Relaxed surfaces of HgPd5 (Cm)

Miller indices refer to the conventional cell with roughly a = 4.9 Å, b = 8.5 Å, c = 18.5 Å, beta = 94.9°. A slab's termination, or an adsorbate's site, needn't be the most stable one. Unless it was free, the lattice is the bulk crystal's, which may come from another functional.

A (001) slab (4 Hg and 20 Pd atoms, net moment 2.1 μB), relaxed in RPBE with the first 12 atoms held:
24
Lattice="4.9728 0 0 2.4846 4.3076 0 0 0 30.5555" pbc="T T F"
Hg 2.935 3.529 5.72
Pd 2.93 0.66 5.963
Pd 5.421 2.099 5.963
Pd 1.255 0.67 8.256
Pd 3.758 2.103 8.254
Pd 6.25 3.555 8.256
Pd 4.577 0.684 10.632
Hg 2.09 2.124 10.632
Hg 4.573 3.559 10.632
Pd 2.924 0.693 13.007
Pd 5.396 2.121 13.007
Pd 2.909 3.572 13.01
Pd 1.259 0.695 15.285
Pd 3.741 2.133 15.283
Pd 6.227 3.565 15.285
Pd 4.572 0.694 17.546
Pd 2.084 2.13 17.544
Pd 4.571 3.566 17.544
Pd 2.918 0.701 19.807
Pd 5.393 2.13 19.807
Pd 2.918 3.557 19.808
Pd 1.257 0.694 22.082
Pd 6.228 3.565 22.082
Hg 3.743 2.129 22.331

A (001) slab with H added as an adsorbate (1 H, 12 Hg and 60 Pd atoms, net moment 8.9 μB), relaxed in RPBE with the first 36 atoms held:
73
Lattice="7.4574 4.3076 0 -0.0036 8.6152 0 0 0 30.5555" pbc="T T F"
Hg 1.253 6.439 5.721
Hg 6.226 6.439 5.721
Hg 3.738 10.747 5.721
Pd 1.254 3.568 5.971
Pd 3.74 5.004 5.971
Pd 3.739 7.876 5.971
Pd 1.251 9.312 5.971
Pd 6.224 9.312 5.971
Pd 6.223 12.184 5.971
Pd 0.419 2.133 8.246
Pd 2.917 3.559 8.245
Pd 0.428 5.011 8.246
Pd 5.4 5.011 8.246
Pd 2.903 6.441 8.246
Pd 0.429 7.867 8.245
Pd 5.401 7.867 8.245
Pd 2.912 9.319 8.246
Pd 5.388 10.748 8.246
Pd 2.087 2.131 10.51
Pd 4.569 3.565 10.51
Pd 2.079 5.01 10.505
Pd 7.052 5.01 10.505
Pd 4.571 6.439 10.51
Pd 2.08 7.872 10.51
Pd 7.053 7.872 10.51
Pd 4.564 9.317 10.505
Pd 7.056 10.746 10.51
Pd 1.255 3.567 12.773
Pd 3.74 5.003 12.773
Pd 1.253 6.44 12.776
Pd 6.226 6.44 12.776
Pd 3.739 7.875 12.773
Pd 1.252 9.311 12.773
Pd 6.225 9.311 12.773
Pd 3.738 10.747 12.776
Pd 6.224 12.183 12.773
Pd 2.908 3.575 15.045
Pd 0.433 5.002 15.05
Pd 5.406 5.001 15.05
Pd 2.909 6.432 15.049
Pd 0.418 7.883 15.048
Pd 5.392 7.883 15.047
Pd 2.919 9.308 15.05
Pd 0.422 2.121 15.05
Pd 5.393 10.738 15.05
Hg 2.088 2.127 17.425
Hg 4.573 3.561 17.425
Pd 2.086 4.998 17.42
Pd 7.056 5 17.432
Hg 4.574 6.435 17.43
Hg 2.085 7.869 17.427
Hg 7.058 7.869 17.426
Pd 4.575 9.305 17.427
Hg 7.057 10.741 17.436
Pd 1.264 3.559 19.802
Pd 3.743 4.984 19.803
Pd 1.271 6.408 19.809
Pd 6.235 6.409 19.833
Pd 3.759 7.866 19.808
Pd 1.255 9.296 19.805
Pd 6.218 9.29 19.829
Pd 3.759 10.718 19.805
Pd 6.238 12.176 19.811
Pd 0.453 2.1 22.109
Pd 0.448 4.971 22.111
Pd 2.958 6.402 22.1
Pd 2.953 9.283 22.101
Pd 5.445 4.955 22.152
Pd 5.446 10.741 22.154
Hg 2.895 3.53 22.305
Hg 0.518 7.841 22.321
Hg 5.427 7.843 22.361
H 5.356 3.543 23.129

A (001) slab with H added as an adsorbate (1 H, 12 Hg and 60 Pd atoms, net moment 8.4 μB), relaxed in RPBE with the first 36 atoms held:
73
Lattice="7.4574 4.3076 0 -0.0036 8.6152 0 0 0 30.5555" pbc="T T F"
Hg 2.935 3.529 5.72
Hg 0.446 7.836 5.72
Hg 5.419 7.836 5.72
Pd 0.449 2.099 5.963
Pd 0.442 4.968 5.963
Pd 5.415 4.968 5.963
Pd 2.933 6.406 5.963
Pd 2.927 9.275 5.963
Pd 5.418 10.714 5.963
Pd 1.277 3.555 8.256
Pd 3.739 4.978 8.256
Pd 1.27 6.411 8.254
Pd 6.242 6.411 8.254
Pd 3.762 7.863 8.256
Pd 1.251 9.285 8.256
Pd 6.224 9.285 8.256
Pd 3.754 10.718 8.254
Pd 6.246 12.171 8.256
Hg 2.09 2.124 10.632
Hg 4.573 3.559 10.632
Pd 2.089 4.992 10.632
Pd 7.062 4.992 10.632
Hg 4.574 6.432 10.632
Hg 2.085 7.866 10.632
Hg 7.058 7.866 10.632
Pd 4.574 9.3 10.632
Hg 7.059 10.739 10.632
Pd 0.423 2.121 13.007
Pd 2.909 3.572 13.01
Pd 0.436 5.001 13.007
Pd 5.409 5.001 13.007
Pd 2.908 6.428 13.007
Pd 0.421 7.88 13.01
Pd 5.394 7.88 13.01
Pd 2.921 9.308 13.007
Pd 5.392 10.736 13.007
Pd 1.259 3.557 15.287
Pd 3.747 4.994 15.287
Pd 1.259 6.43 15.283
Pd 6.232 6.429 15.284
Pd 3.745 7.863 15.285
Pd 1.262 9.303 15.284
Pd 6.232 9.3 15.285
Pd 3.743 10.738 15.288
Pd 6.226 12.17 15.284
Pd 2.091 2.114 17.55
Pd 4.581 3.552 17.55
Pd 2.092 4.987 17.546
Pd 7.064 4.988 17.539
Pd 4.582 6.419 17.548
Pd 2.091 7.858 17.54
Pd 7.065 7.853 17.548
Pd 4.577 9.294 17.546
Pd 7.063 10.73 17.54
Pd 0.434 2.12 19.83
Pd 2.926 3.543 19.821
Pd 0.443 4.983 19.808
Pd 5.404 4.991 19.83
Pd 2.92 6.413 19.808
Pd 5.415 7.843 19.812
Pd 0.437 7.853 19.801
Pd 2.926 9.29 19.808
Pd 5.406 10.722 19.808
Pd 1.299 3.526 22.147
Pd 3.754 4.944 22.147
Pd 3.761 7.828 22.083
Pd 1.272 9.277 22.088
Pd 6.254 9.269 22.083
Pd 6.243 12.149 22.088
Hg 1.252 6.441 22.299
Hg 6.248 6.402 22.346
Hg 3.786 10.663 22.325
H 2.467 4.338 23.124

A (001) slab with S added as an adsorbate (12 Hg, 60 Pd and 1 S atoms, net moment 8.9 μB), relaxed in RPBE with the first 36 atoms held:
73
Lattice="7.4574 4.3076 0 -0.0036 8.6152 0 0 0 30.5555" pbc="T T F"
Hg 1.253 6.439 5.721
Hg 6.226 6.439 5.721
Hg 3.738 10.747 5.721
Pd 1.254 3.568 5.971
Pd 3.74 5.004 5.971
Pd 3.739 7.876 5.971
Pd 1.251 9.312 5.971
Pd 6.224 9.312 5.971
Pd 6.223 12.184 5.971
Pd 0.419 2.133 8.246
Pd 2.917 3.559 8.245
Pd 0.428 5.011 8.246
Pd 5.4 5.011 8.246
Pd 2.903 6.441 8.246
Pd 0.429 7.867 8.245
Pd 5.401 7.867 8.245
Pd 2.912 9.319 8.246
Pd 5.388 10.748 8.246
Pd 2.087 2.131 10.51
Pd 4.569 3.565 10.51
Pd 2.079 5.01 10.505
Pd 7.052 5.01 10.505
Pd 4.571 6.439 10.51
Pd 2.08 7.872 10.51
Pd 7.053 7.872 10.51
Pd 4.564 9.317 10.505
Pd 7.056 10.746 10.51
Pd 1.255 3.567 12.773
Pd 3.74 5.003 12.773
Pd 1.253 6.44 12.776
Pd 6.226 6.44 12.776
Pd 3.739 7.875 12.773
Pd 1.252 9.311 12.773
Pd 6.225 9.311 12.773
Pd 3.738 10.747 12.776
Pd 6.224 12.183 12.773
Pd 0.423 2.12 15.049
Pd 2.907 3.57 15.048
Pd 0.419 7.881 15.048
Pd 0.433 4.996 15.051
Pd 5.409 4.997 15.051
Pd 2.905 6.427 15.053
Pd 5.391 7.878 15.052
Pd 2.917 9.305 15.051
Pd 5.39 10.731 15.052
Hg 2.084 2.116 17.427
Hg 4.569 3.547 17.432
Pd 2.086 4.986 17.434
Pd 7.053 4.994 17.436
Hg 4.566 6.417 17.428
Hg 2.079 7.859 17.439
Hg 7.052 7.859 17.434
Pd 4.561 9.285 17.437
Hg 7.053 10.731 17.423
Pd 1.267 3.537 19.813
Pd 3.737 4.978 19.823
Pd 1.271 6.398 19.809
Pd 6.248 6.408 19.836
Pd 3.76 7.867 19.839
Pd 1.252 9.289 19.813
Pd 6.221 9.281 19.806
Pd 3.74 10.709 19.816
Pd 6.231 12.164 19.805
Pd 0.4 2.075 22.142
Pd 0.439 4.939 22.089
Pd 5.434 4.991 22.106
Pd 2.938 6.432 22.109
Pd 2.927 9.229 22.149
Pd 5.395 10.697 22.09
Hg 0.394 7.753 22.294
Hg 3.015 3.662 22.363
Hg 5.416 7.845 22.369
S 1.929 1.816 23.832

A (001) slab with S added as an adsorbate (12 Hg, 60 Pd and 1 S atoms, net moment 7.6 μB), relaxed in RPBE with the first 36 atoms held:
73
Lattice="7.4574 4.3076 0 -0.0036 8.6152 0 0 0 30.5555" pbc="T T F"
Hg 2.935 3.529 5.72
Hg 0.446 7.836 5.72
Hg 5.419 7.836 5.72
Pd 0.449 2.099 5.963
Pd 0.442 4.968 5.963
Pd 5.415 4.968 5.963
Pd 2.933 6.406 5.963
Pd 2.927 9.275 5.963
Pd 5.418 10.714 5.963
Pd 1.277 3.555 8.256
Pd 3.739 4.978 8.256
Pd 1.27 6.411 8.254
Pd 6.242 6.411 8.254
Pd 3.762 7.863 8.256
Pd 1.251 9.285 8.256
Pd 6.224 9.285 8.256
Pd 3.754 10.718 8.254
Pd 6.246 12.171 8.256
Hg 2.09 2.124 10.632
Hg 4.573 3.559 10.632
Pd 2.089 4.992 10.632
Pd 7.062 4.992 10.632
Hg 4.574 6.432 10.632
Hg 2.085 7.866 10.632
Hg 7.058 7.866 10.632
Pd 4.574 9.3 10.632
Hg 7.059 10.739 10.632
Pd 0.423 2.121 13.007
Pd 2.909 3.572 13.01
Pd 0.436 5.001 13.007
Pd 5.409 5.001 13.007
Pd 2.908 6.428 13.007
Pd 0.421 7.88 13.01
Pd 5.394 7.88 13.01
Pd 2.921 9.308 13.007
Pd 5.392 10.736 13.007
Pd 1.257 3.564 15.286
Pd 3.741 5.002 15.284
Pd 1.253 6.436 15.283
Pd 6.23 6.437 15.284
Pd 3.736 7.869 15.284
Pd 1.256 9.307 15.286
Pd 6.225 9.303 15.282
Pd 3.74 10.744 15.282
Pd 6.221 12.183 15.282
Pd 2.088 2.124 17.542
Pd 4.575 3.557 17.542
Pd 2.086 4.998 17.55
Pd 4.578 6.432 17.539
Pd 2.084 7.864 17.547
Pd 7.062 7.87 17.549
Pd 4.573 9.307 17.544
Pd 7.054 10.741 17.54
Pd 7.063 4.995 17.551
Pd 0.44 2.122 19.815
Pd 2.92 3.541 19.811
Pd 0.458 4.988 19.83
Pd 5.407 4.993 19.798
Pd 2.913 6.429 19.802
Pd 0.46 7.87 19.831
Pd 5.407 7.864 19.8
Pd 2.915 9.315 19.81
Pd 5.402 10.737 19.813
Pd 1.228 3.593 22.131
Pd 3.74 4.984 22.06
Pd 3.735 7.875 22.06
Pd 1.226 9.267 22.133
Pd 6.268 9.297 22.073
Pd 6.267 12.175 22.073
Hg 1.278 6.428 22.349
Hg 6.154 6.428 22.28
Hg 3.911 10.738 22.353
S 1.774 2.123 23.811

A (001) slab with S added as an adsorbate (12 Hg, 60 Pd and 1 S atoms, net moment 7.7 μB), relaxed in RPBE with the first 36 atoms held:
73
Lattice="7.4574 4.3076 0 -0.0036 8.6152 0 0 0 30.5555" pbc="T T F"
Hg 2.935 3.529 5.72
Hg 0.446 7.836 5.72
Hg 5.419 7.836 5.72
Pd 0.449 2.099 5.963
Pd 0.442 4.968 5.963
Pd 5.415 4.968 5.963
Pd 2.933 6.406 5.963
Pd 2.927 9.275 5.963
Pd 5.418 10.714 5.963
Pd 1.277 3.555 8.256
Pd 3.739 4.978 8.256
Pd 1.27 6.411 8.254
Pd 6.242 6.411 8.254
Pd 3.762 7.863 8.256
Pd 1.251 9.285 8.256
Pd 6.224 9.285 8.256
Pd 3.754 10.718 8.254
Pd 6.246 12.171 8.256
Hg 2.09 2.124 10.632
Hg 4.573 3.559 10.632
Pd 2.089 4.992 10.632
Pd 7.062 4.992 10.632
Hg 4.574 6.432 10.632
Hg 2.085 7.866 10.632
Hg 7.058 7.866 10.632
Pd 4.574 9.3 10.632
Hg 7.059 10.739 10.632
Pd 0.423 2.121 13.007
Pd 2.909 3.572 13.01
Pd 0.436 5.001 13.007
Pd 5.409 5.001 13.007
Pd 2.908 6.428 13.007
Pd 0.421 7.88 13.01
Pd 5.394 7.88 13.01
Pd 2.921 9.308 13.007
Pd 5.392 10.736 13.007
Pd 1.264 3.556 15.287
Pd 3.751 4.997 15.286
Pd 1.262 6.43 15.283
Pd 6.237 6.431 15.288
Pd 3.746 7.863 15.286
Pd 1.263 9.303 15.287
Pd 6.235 9.298 15.284
Pd 3.748 10.738 15.284
Pd 6.232 12.176 15.284
Pd 2.099 2.113 17.546
Pd 4.591 3.55 17.546
Pd 2.098 4.987 17.548
Pd 4.591 6.422 17.545
Pd 2.097 7.855 17.547
Pd 4.589 9.294 17.548
Pd 7.073 10.731 17.535
Pd 7.073 4.986 17.558
Pd 7.073 7.858 17.555
Pd 0.451 2.109 19.824
Pd 2.932 3.535 19.804
Pd 0.471 4.981 19.827
Pd 5.425 4.993 19.819
Pd 2.929 6.416 19.804
Pd 5.424 7.84 19.819
Pd 0.474 7.853 19.829
Pd 2.928 9.296 19.804
Pd 5.426 10.725 19.793
Pd 1.264 3.57 22.141
Pd 3.736 4.962 22.065
Pd 3.73 7.868 22.066
Pd 1.256 9.262 22.149
Pd 6.265 9.296 22.072
Pd 6.263 12.148 22.071
Hg 1.282 6.414 22.347
Hg 3.828 10.721 22.287
Hg 6.09 6.416 22.4
S 0.887 2.114 23.865
